Relaxed structures: P2/c InNbO4(010) on Ima2 Ca2Al2O5(010)

3 cells of InNbO4(010) on 1 of Ca2Al2O5(010), with [001] along [001]; the film is strained by +1.6% and −1.5% in the plane and +0.1% along its normal. The learned potential PET-MAD placed the film on the substrate, for up to three pairs of terminations. DFT then relaxed up to 6 Å on each side of the interface, with the rest of the substrate held and the rest of the film rigid, and the same atoms of each slab alone.

The interface (28 Al, 28 Ca, 24 In, 24 Nb and 166 O atoms), relaxed in r2SCAN+rVV10:
270
Lattice="5.2142 0 0 0 14.3772 0 0 0 56" pbc="T T F"
O 1.18 7.242 7.371
O 1.181 14.325 7.372
O 0.648 10.782 7.717
O 2.862 2.013 8.116
O 2.862 5.177 8.108
Al 2.284 10.78 8.146
Ca 5.212 1.569 8.244
Ca 5.211 5.621 8.232
Al 2.467 0.213 8.536
Al 2.467 6.979 8.535
Ca 5.213 8.822 8.457
Ca 5.213 12.743 8.456
O 2.881 9.244 8.641
O 2.881 12.314 8.644
Al 2.478 3.597 8.77
O 0.705 3.598 9.118
O 3.99 0.144 9.636
O 3.99 7.039 9.638
O 1.393 0.234 9.944
O 1.393 6.954 9.944
O 3.278 3.597 10.362
Al 5.033 3.596 10.696
O 0.16 9.209 10.806
O 0.159 12.358 10.806
Ca 2.641 8.728 10.955
Ca 2.642 12.837 10.954
Al 0.059 7.196 11.131
Al 0.059 14.366 11.132
Ca 2.648 1.59 11.296
Ca 2.646 5.601 11.297
O 0.1 2.046 11.442
O 0.103 5.143 11.447
Al 5.027 10.783 11.502
O 3.263 10.783 11.847
O 3.935 7.336 12.417
O 3.934 14.229 12.416
O 1.328 7.34 12.533
O 1.328 14.226 12.533
O 0.645 10.783 13.087
Al 2.401 10.783 13.418
O 2.733 2.027 13.524
O 2.733 5.162 13.524
Ca 0.016 1.544 13.691
Ca 0.016 5.645 13.691
Al 2.657 0 13.82
Al 2.657 7.189 13.82
Ca 0.016 8.732 13.948
Ca 0.016 12.834 13.948
O 2.733 9.216 14.115
O 2.733 12.35 14.115
Al 2.401 3.594 14.221
O 0.645 3.594 14.552
O 1.347 0.146 15.155
O 3.955 0.146 15.18
O 1.347 7.043 15.155
O 3.955 7.043 15.18
O 3.252 3.594 15.783
Al 5.008 3.594 16.114
O 0.126 9.216 16.22
O 0.126 12.35 16.22
Ca 2.623 8.732 16.387
Ca 2.623 12.834 16.387
Al 0.05 0 16.515
Al 0.05 7.189 16.515
Ca 2.623 1.544 16.643
Ca 2.623 5.645 16.643
O 0.126 2.027 16.811
O 0.126 5.162 16.811
Al 5.008 10.783 16.916
O 3.252 10.783 17.248
O 1.347 7.335 17.876
O 3.955 7.335 17.85
O 1.347 14.231 17.876
O 3.955 14.231 17.85
O 0.645 10.783 18.478
Al 2.401 10.783 18.809
O 2.733 2.027 18.915
O 2.733 5.162 18.915
Ca 0.016 1.544 19.083
Ca 0.016 5.645 19.083
Al 2.657 0 19.211
Al 2.657 7.189 19.211
Ca 0.016 8.732 19.339
Ca 0.016 12.834 19.339
O 2.733 9.216 19.506
O 2.733 12.35 19.506
Al 2.401 3.594 19.612
O 0.645 3.594 19.944
O 1.342 0.133 20.505
O 3.953 0.181 20.642
O 1.358 7.035 20.569
O 3.94 7.022 20.6
O 3.32 3.604 21.097
Al 5.029 3.631 21.599
O 0.16 9.182 21.559
O 0.063 12.295 21.601
Ca 2.576 8.688 21.65
Ca 2.704 12.822 21.734
Al 0.121 0.083 21.925
Al 0.04 7.174 21.916
Ca 2.729 1.637 22.118
Ca 2.629 5.501 22.147
O 0.205 5.249 22.213
O 0.265 2.057 22.261
Al 4.96 10.718 22.267
O 3.188 10.63 22.571
O 1.504 14.259 23.091
O 3.914 7.498 23.262
O 1.231 7.355 23.407
O 4.112 14.294 23.387
O 3.606 3.832 23.715
O 0.551 10.695 23.847
Al 2.303 10.767 24.087
Al 2.601 7.567 24.431
Al 2.618 14.124 24.463
Ca 5.002 5.407 24.615
O 2.859 12.28 24.649
Ca 0.156 1.625 24.673
Ca 5.173 12.666 24.851
Ca 5.155 8.789 24.979
O 2.98 1.539 25.14
O 2.436 9.274 25.066
Al 2.845 3.3 25.168
O 1.282 3.977 25.456
O 3.077 6.387 25.535
O 1.3 14.136 25.655
O 3.79 3.915 26.624
O 0.441 6.785 26.617
O 0.6 11.357 26.832
O 4.038 13.616 26.857
O 0.399 1.781 27.026
O 4.141 9.051 27.018
In 2.106 5.388 27.07
In 2.247 0.554 27.268
In 2.307 10.117 27.34
Nb 4.803 3.025 28.036
Nb 4.816 7.656 28.075
Nb 4.918 12.528 28.061
O 3.155 1.936 28.499
O 1.151 4.12 28.473
O 3.212 6.639 28.453
O 1.302 8.736 28.473
O 3.285 11.475 28.526
O 1.274 13.591 28.586
O 3.802 4.039 29.645
O 0.584 6.691 29.638
O 0.555 1.983 29.699
O 3.851 8.757 29.7
O 0.674 11.444 29.683
O 3.895 13.565 29.687
Nb 2.203 2.958 30.103
Nb 2.235 7.747 30.106
Nb 2.258 12.546 30.135
In 4.841 0.569 30.948
In 4.83 5.337 30.947
In 4.84 10.141 30.95
O 3.012 1.737 31.279
O 1.423 4.204 31.292
O 3.022 6.495 31.274
O 1.426 8.957 31.287
O 3.042 11.288 31.31
O 1.442 13.774 31.308
O 0.426 1.709 32.666
O 4.035 4.198 32.669
O 0.426 6.501 32.666
O 4.035 8.991 32.669
O 0.426 11.294 32.666
O 4.035 13.783 32.669
In 2.228 0.553 33.006
In 2.228 5.345 33.006
In 2.228 10.138 33.006
Nb 4.835 2.95 33.838
Nb 4.835 7.743 33.838
Nb 4.835 12.535 33.838
O 3.211 1.914 34.277
O 1.245 3.989 34.281
O 3.211 6.706 34.277
O 1.245 8.782 34.281
O 3.211 11.499 34.277
O 1.245 13.574 34.281
O 0.605 1.911 35.458
O 3.853 3.989 35.457
O 0.605 6.703 35.458
O 3.853 8.781 35.457
O 0.605 11.496 35.458
O 3.853 13.574 35.457
Nb 2.229 2.951 35.899
Nb 2.229 7.743 35.899
Nb 2.229 12.536 35.899
In 4.835 0.554 36.732
In 4.835 5.346 36.732
In 4.835 10.139 36.732
O 3.032 1.708 37.069
O 1.429 4.197 37.071
O 3.032 6.5 37.069
O 1.429 8.989 37.071
O 3.032 11.293 37.069
O 1.429 13.781 37.071
O 0.426 1.709 38.459
O 4.035 4.198 38.461
O 0.426 6.501 38.459
O 4.035 8.991 38.461
O 0.426 11.294 38.459
O 4.035 13.783 38.461
In 2.228 0.553 38.798
In 2.228 5.345 38.798
In 2.228 10.138 38.798
Nb 4.835 2.95 39.63
Nb 4.835 7.743 39.63
Nb 4.835 12.535 39.63
O 3.211 1.914 40.069
O 1.245 3.989 40.074
O 3.211 6.706 40.069
O 1.245 8.782 40.074
O 3.211 11.499 40.069
O 1.245 13.574 40.074
O 3.853 3.989 41.249
O 3.853 8.781 41.249
O 3.853 13.574 41.249
O 0.605 1.911 41.25
O 0.605 6.703 41.25
O 0.605 11.496 41.25
Nb 2.229 2.951 41.691
Nb 2.229 7.743 41.691
Nb 2.229 12.536 41.691
In 4.835 0.554 42.524
In 4.835 5.346 42.524
In 4.835 10.139 42.524
O 3.032 1.708 42.861
O 1.429 4.197 42.863
O 3.032 6.5 42.861
O 1.429 8.989 42.863
O 3.032 11.293 42.861
O 1.429 13.781 42.863
O 0.424 1.712 44.227
O 4.035 4.193 44.227
O 0.424 6.504 44.227
O 4.035 8.985 44.227
O 0.424 11.297 44.227
O 4.035 13.777 44.227
In 2.228 0.554 44.598
In 2.228 5.347 44.598
In 2.228 10.139 44.598
Nb 4.837 2.951 45.38
Nb 4.837 7.744 45.38
Nb 4.837 12.536 45.38
O 3.236 1.906 45.859
O 1.222 3.998 45.862
O 3.236 6.699 45.859
O 1.222 8.791 45.862
O 3.236 11.491 45.859
O 1.222 13.583 45.862
O 0.662 1.899 47.008
O 3.798 4.005 47.007
O 0.662 6.691 47.008
O 3.798 8.797 47.007
O 0.662 11.484 47.008
O 3.798 13.59 47.007
Nb 2.231 2.951 47.563
Nb 2.231 7.744 47.563
Nb 2.231 12.536 47.563
In 4.837 0.555 48.112
In 4.837 5.348 48.112
In 4.837 10.14 48.112
O 3.233 1.805 48.652
O 1.232 4.101 48.653
O 3.233 6.597 48.652
O 1.232 8.893 48.653
O 3.233 11.389 48.652
O 1.232 13.685 48.653

The strained slab of P2/c InNbO4(010) alone (24 In, 24 Nb and 96 O atoms), relaxed in r2SCAN+rVV10:
144
Lattice="5.2142 0 0 0 14.3772 0 0 0 35.84" pbc="T T F"
O 0.608 1.786 7.032
O 3.837 4.08 7.032
O 0.608 6.579 7.032
O 3.837 8.873 7.032
O 0.608 11.371 7.032
O 3.837 13.665 7.032
In 2.223 0.537 7.559
In 2.223 5.329 7.559
In 2.223 10.121 7.558
Nb 4.829 2.933 8.124
Nb 4.829 7.725 8.124
Nb 4.829 12.518 8.124
O 3.261 1.872 8.683
O 1.182 3.995 8.682
O 3.261 6.665 8.683
O 1.182 8.788 8.682
O 3.261 11.457 8.683
O 1.182 13.58 8.682
O 0.62 1.887 9.82
O 3.821 3.98 9.819
O 0.62 6.679 9.819
O 3.821 8.773 9.819
O 0.62 11.472 9.82
O 3.821 13.565 9.819
Nb 2.221 2.934 10.295
Nb 2.221 7.726 10.295
Nb 2.221 12.519 10.295
In 4.827 0.538 11.086
In 4.827 5.33 11.086
In 4.827 10.123 11.086
O 3.022 1.697 11.457
O 1.418 4.17 11.456
O 3.022 6.49 11.457
O 1.418 8.963 11.456
O 3.022 11.282 11.457
O 1.418 13.755 11.456
O 0.417 1.692 12.822
O 4.026 4.181 12.824
O 0.417 6.484 12.822
O 4.026 8.973 12.824
O 0.417 11.276 12.822
O 4.026 13.766 12.824
In 2.218 0.535 13.161
In 2.218 5.328 13.161
In 2.218 10.12 13.161
Nb 4.826 2.933 13.994
Nb 4.826 7.725 13.994
Nb 4.826 12.518 13.994
O 3.202 1.896 14.432
O 1.236 3.972 14.437
O 3.202 6.689 14.432
O 1.236 8.764 14.437
O 3.202 11.481 14.432
O 1.236 13.557 14.437
O 0.596 1.893 15.613
O 3.844 3.971 15.612
O 0.596 6.686 15.613
O 3.844 8.764 15.612
O 0.596 11.478 15.613
O 3.844 13.556 15.612
Nb 2.219 2.934 16.055
Nb 2.219 7.726 16.055
Nb 2.219 12.518 16.055
In 4.826 0.536 16.888
In 4.826 5.329 16.888
In 4.826 10.121 16.888
O 3.023 1.69 17.224
O 1.42 4.179 17.226
O 3.023 6.483 17.224
O 1.42 8.972 17.226
O 3.023 11.275 17.224
O 1.42 13.764 17.226
O 0.417 1.692 18.614
O 4.026 4.181 18.616
O 0.417 6.484 18.614
O 4.026 8.973 18.616
O 0.417 11.276 18.614
O 4.026 13.766 18.616
In 2.218 0.535 18.954
In 2.218 5.328 18.954
In 2.218 10.12 18.954
Nb 4.826 2.933 19.786
Nb 4.826 7.725 19.786
Nb 4.826 12.518 19.786
O 3.202 1.896 20.224
O 1.236 3.972 20.229
O 3.202 6.689 20.224
O 1.236 8.764 20.229
O 3.202 11.481 20.224
O 1.236 13.557 20.229
O 0.596 1.893 21.406
O 3.844 3.971 21.405
O 0.596 6.686 21.406
O 3.844 8.764 21.405
O 0.596 11.478 21.406
O 3.844 13.556 21.405
Nb 2.219 2.934 21.847
Nb 2.219 7.726 21.847
Nb 2.219 12.518 21.847
In 4.826 0.536 22.68
In 4.826 5.329 22.68
In 4.826 10.121 22.68
O 3.023 1.69 23.016
O 1.42 4.179 23.019
O 3.023 6.483 23.016
O 1.42 8.972 23.019
O 3.023 11.275 23.016
O 1.42 13.764 23.019
O 0.415 1.694 24.382
O 4.026 4.175 24.382
O 0.415 6.487 24.382
O 4.026 8.968 24.382
O 0.415 11.279 24.382
O 4.026 13.76 24.382
In 2.219 0.537 24.754
In 2.219 5.329 24.754
In 2.219 10.122 24.754
Nb 4.827 2.934 25.536
Nb 4.827 7.726 25.536
Nb 4.827 12.519 25.536
O 3.227 1.889 26.014
O 1.213 3.981 26.017
O 3.227 6.681 26.014
O 1.213 8.773 26.017
O 3.227 11.474 26.014
O 1.213 13.566 26.017
O 0.653 1.881 27.163
O 3.788 3.988 27.162
O 0.653 6.674 27.163
O 3.788 8.78 27.162
O 0.653 11.466 27.163
O 3.788 13.572 27.162
Nb 2.221 2.934 27.718
Nb 2.221 7.726 27.718
Nb 2.221 12.519 27.718
In 4.828 0.538 28.267
In 4.828 5.33 28.267
In 4.828 10.123 28.267
O 3.223 1.787 28.807
O 1.223 4.083 28.808
O 3.223 6.58 28.807
O 1.223 8.876 28.808
O 3.223 11.372 28.807
O 1.223 13.668 28.808
